Relaxed structures: P3112 V6C5(0001) on P63/mmc Ti(0001)

1 cell of V6C5(0001) on 3 of Ti(0001), with [11-20] along [1-100]; the film is strained by +0.0% and +0.0% in the plane and +0.1% along its normal. The learned potential PET-MAD placed the film on the substrate, for up to three pairs of terminations. DFT then relaxed up to 6 Å on each side of the interface, with the rest of the substrate held and the rest of the film rigid, and the same atoms of each slab alone.

The interface (15 C, 15 Ti and 18 V atoms), relaxed in r2SCAN+rVV10:
48
Lattice="0 5.0749 0 -4.395 -2.5375 0 0 0 38.4" pbc="T T F"
Ti -2.939 -1.69 6.981
Ti -1.474 0.847 6.981
Ti -0.009 3.385 6.981
Ti -2.93 1.691 9.152
Ti 0 1.691 9.152
Ti -1.465 4.228 9.152
Ti -2.93 -1.692 11.511
Ti -1.465 0.846 11.511
Ti 0 3.383 11.511
Ti -4.385 -0.853 13.819
Ti -1.464 -0.844 13.827
Ti -2.937 1.686 13.824
Ti -1.46 0.845 16.103
Ti -2.92 3.384 16.121
Ti -0.008 3.384 16.118
C -1.464 2.529 17.33
V -2.852 1.696 18.556
V -0.071 1.701 18.557
V -1.465 4.107 18.652
C -1.462 0.79 19.689
C -2.924 3.349 19.694
C -0.004 3.35 19.699
V -3.034 0.018 20.839
V -4.285 2.555 20.825
V -1.46 2.359 20.878
C -2.933 1.64 22.076
C 0 1.647 22.077
V -1.458 0.932 23.293
V -3.04 3.26 23.281
V -4.283 0.737 23.367
C -2.923 -0.05 24.458
C -1.445 2.506 24.46
C -0.009 5.008 24.459
V -4.384 -1.028 25.639
V -1.563 -0.832 25.553
V -2.809 1.717 25.627
C -1.449 0.794 26.843
C -2.913 3.326 26.845
V -2.82 -0.107 27.996
V -0.002 0.064 28.084
V -1.56 2.439 28.082
C -2.932 1.648 29.234
C -0.001 1.646 29.233
C -1.464 4.184 29.244
V -4.3 0.744 30.242
V -2.934 -1.593 30.343
V -1.593 0.736 30.346
C -2.959 -0.029 31.442

The strained slab of P3112 V6C5(0001) alone (15 C and 18 V atoms), relaxed in r2SCAN+rVV10:
33
Lattice="0 5.0749 0 -4.395 -2.5375 0 0 0 28" pbc="T T F"
C -1.46 2.493 7.021
V -2.819 1.709 8.089
V -0.094 1.72 8.091
V -1.466 4.079 8.191
C -1.458 0.802 9.209
C -2.917 3.332 9.212
C -0.009 3.336 9.22
V -3.03 0.008 10.394
V -1.459 2.359 10.433
V -4.284 2.545 10.378
C -4.394 -0.899 11.619
C -2.933 1.633 11.619
V -1.458 0.927 12.834
V -3.04 3.256 12.822
V -4.283 0.733 12.908
C -2.922 -0.054 13.999
C -1.444 2.501 14.001
C -0.009 5.003 14
V -1.562 -0.837 15.094
V -4.384 -1.033 15.18
V -2.809 1.712 15.168
C -1.449 0.789 16.384
C -2.913 3.322 16.386
V -2.82 -0.111 17.537
V -0.001 0.059 17.625
V -1.559 2.434 17.623
C -2.932 1.643 18.775
C -0.001 1.641 18.775
C -1.464 4.18 18.786
V -4.3 0.739 19.783
V -2.934 -1.598 19.884
V -1.593 0.732 19.887
C -2.959 -0.034 20.983
